Relaxed surfaces of Mg2Cu (Fddd)

Miller indices refer to the conventional cell with roughly a = 5.3 Å, b = 9.1 Å, c = 18.2 Å. A slab's termination, or an adsorbate's site, needn't be the most stable one. Unless it was free, the lattice is the bulk crystal's, which may come from another functional.

A (001) slab (4 Cu and 8 Mg atoms), relaxed in RPBE with the first 6 atoms held:
12
Lattice="5.3009 0 0 -2.6106 4.6135 0 0 0 22.0401" pbc="T T F"
Mg 0.688 0.396 5.989
Mg 3.308 1.911 5.989
Mg 0.693 3.46 7.185
Cu -1.958 3.46 8.2
Cu -0.653 1.153 8.256
Mg 1.998 1.153 8.994
Mg -0.638 2.7 10.528
Mg 2.023 4.221 10.528
Mg 1.998 1.153 12.117
Cu 0.693 3.46 12.827
Cu -1.958 3.46 12.857
Mg -0.653 1.153 13.569

A (001) slab with H added as an adsorbate (4 Cu, 1 H and 8 Mg atoms), relaxed in RPBE with the first 6 atoms held:
13
Lattice="5.3009 0 0 -2.6106 4.6135 0 0 0 22.0401" pbc="T T F"
Mg -0.653 1.153 5.958
Cu -1.958 3.46 6.666
Cu 0.693 3.46 6.698
Mg 1.998 1.153 7.414
Mg -0.644 2.694 8.994
Mg 2.029 4.226 8.994
Mg 2.001 1.153 10.506
Cu -0.649 1.154 11.305
Cu -1.955 3.461 11.32
Mg 0.697 3.461 12.105
Mg 0.721 0.401 13.484
Mg 3.287 1.907 13.484
H 2.003 1.155 14.633

A (001) slab with H added as an adsorbate (4 Cu, 1 H and 8 Mg atoms), relaxed in RPBE with the first 6 atoms held:
13
Lattice="5.3009 0 0 -2.6106 4.6135 0 0 0 22.0401" pbc="T T F"
Mg 0.688 0.396 5.989
Mg 3.308 1.911 5.989
Mg 0.693 3.46 7.185
Cu -1.958 3.46 8.2
Cu -0.653 1.153 8.256
Mg 1.998 1.153 8.994
Mg -0.558 2.737 10.491
Mg 2.108 4.265 10.579
Mg 2.097 1.198 12.054
Cu -1.87 3.493 12.922
Cu 0.816 3.492 12.889
Mg -0.555 1.162 13.547
H -0.508 3.2 13.918

A (001) slab with H added as an adsorbate (4 Cu, 1 H and 8 Mg atoms), relaxed in RPBE with the first 6 atoms held:
13
Lattice="5.3009 0 0 -2.6106 4.6135 0 0 0 22.0401" pbc="T T F"
Mg 0.688 0.396 5.989
Mg 3.308 1.911 5.989
Mg 0.693 3.46 7.185
Cu -1.958 3.46 8.2
Cu -0.653 1.153 8.256
Mg 1.998 1.153 8.994
Mg -0.629 2.695 10.525
Mg 2.014 4.225 10.525
Mg 1.998 1.153 12.054
Cu -1.958 3.46 12.784
Cu 0.693 3.46 12.878
Mg -0.653 1.153 13.565
H 0.693 3.46 14.438

A (001) slab with CO added as an adsorbate (1 C, 4 Cu, 8 Mg and 1 O atoms), relaxed in RPBE with the first 6 atoms held:
14
Lattice="5.3009 0 0 -2.6106 4.6135 0 0 0 22.0401" pbc="T T F"
Mg 0.688 0.396 5.989
Mg 3.308 1.911 5.989
Mg 0.693 3.46 7.185
Cu -1.958 3.46 8.2
Cu -0.653 1.153 8.256
Mg 1.998 1.153 8.994
Mg -0.649 2.708 10.531
Mg 2.053 4.216 10.536
Mg 2.01 1.152 12.042
Cu 0.704 3.458 12.748
Cu -1.948 3.458 13.012
Mg -0.641 1.152 13.456
C -1.953 3.46 14.881
O -1.955 3.462 16.048

A (001) slab with CO added as an adsorbate (1 C, 4 Cu, 8 Mg and 1 O atoms), relaxed in RPBE with the first 6 atoms held:
14
Lattice="5.3009 0 0 -2.6106 4.6135 0 0 0 22.0401" pbc="T T F"
Mg 0.688 0.396 5.989
Mg 3.308 1.911 5.989
Mg 0.693 3.46 7.185
Cu -1.958 3.46 8.2
Cu -0.653 1.153 8.256
Mg 1.998 1.153 8.994
Mg -0.653 2.699 10.541
Mg 2.008 4.213 10.528
Mg 1.985 1.077 12.056
Cu 0.683 3.419 12.919
Cu 3.329 3.424 12.953
Mg 4.638 1.167 13.513
C 2.011 3.224 14.442
O 1.969 3.05 15.616

A (001) slab with CO added as an adsorbate (1 C, 4 Cu, 8 Mg and 1 O atoms), relaxed in RPBE with the first 6 atoms held:
14
Lattice="5.3009 0 0 -2.6106 4.6135 0 0 0 22.0401" pbc="T T F"
Mg -0.653 1.153 5.958
Cu -1.958 3.46 6.666
Cu 0.693 3.46 6.698
Mg 1.998 1.153 7.414
Mg -0.644 2.694 8.994
Mg 2.029 4.226 8.994
Mg 1.939 1.115 10.502
Cu 4.584 1.131 11.263
Cu 3.298 3.404 11.28
Mg 0.642 3.426 12.261
Mg 0.62 0.344 13.466
Mg 3.218 1.857 13.467
C 4.16 1.99 15.475
O -0.805 2.086 16.578
